Computed properties of CsRbHgGeSe4 (I222)

This crystal was modelled from Rb2HgGeSe4 (I-42m; itself a constructed crystal) by replacing 50% of the Rb by Cs in an ordered pattern.

The geometry is from r2SCAN (our DFT code, 500 eV cutoff) under symmetry constraints. Values from the hybrid HSE06 (VASP) and PBEsol (our DFT code) follow a separate relaxation.

Computing times, on virtual CPUs of a shared AMD EPYC server
Method | k-points | One run
r2SCAN (our DFT code) | 5×5×5 | 83 s on 1 CPU
PBEsol (our DFT code) | 5×5×5 | 49 s on 1 CPU
SCAN+rVV10 (VASP) | 5×5×5 | not given
r2SCAN+D3(BJ)-ATM (our DFT code) | 5×5×5 | 60 s on 1 CPU
HSE12 (VASP) | 3×3×3 | not given
HSE06 (VASP) | 3×3×3 | not given
One run is the wall time to compute the 8-atom cell from scratch, at fixed geometry with those k-points, plus any analysis of its bands, orbitals and charges, which differs between methods. Semilocal runs correct the energies, forces and stresses of HSE12 (VASP) and HSE06 (VASP) for a coarse k-mesh, and a single run's time leaves them out.

Spin-orbit coupling is left out of the properties listed below, though the crystal holds Hg. The HSE06 k-mesh is coarse, which can put its gap about 0.05 eV off.

data_CsRbHgGeSe4
_symmetry_space_group_name_H-M 'I222'
_symmetry_Int_Tables_number 23
_cell_length_a 7.057
_cell_length_b 8.414
_cell_length_c 8.565
_cell_angle_alpha 90
_cell_angle_beta 90
_cell_angle_gamma 90
loop_
_atom_site_label
_atom_site_fract_x
_atom_site_fract_y
_atom_site_fract_z
Ge1 0.5 0 0
Se1 0.2145 0.3434 0.349
Cs1 0 0.5 0
Rb1 0 0 0.5
Hg1 0 0 0

Hg has 4 Se at 2.73 Å; Ge has 4 Se at 2.39 Å.

Property | Method and value
Band gap (eV) | r2SCAN gives 1.87, HSE06 gives 2.58, PBEsol gives 1.39
Formation energy (eV/atom) | r2SCAN gives −0.836, HSE06 gives −0.795, PBEsol gives −0.696
Volume per atom (Å³) | r2SCAN gives 31.79, HSE06 gives 32.36, PBEsol gives 30.35
Mean static permittivity | r2SCAN gives 10.0, PBEsol gives 10.4
Bulk modulus (GPa) | PBEsol gives 21
Harmonic-mean electron mass (m_e) | r2SCAN gives 0.508, PBEsol gives 0.455

In r2SCAN the gap is indirect; the valence edge is mainly Se p; the conduction edge is mainly Se p and Ge s.

At 0 K, r2SCAN finds no imaginary vibration at the zone centre.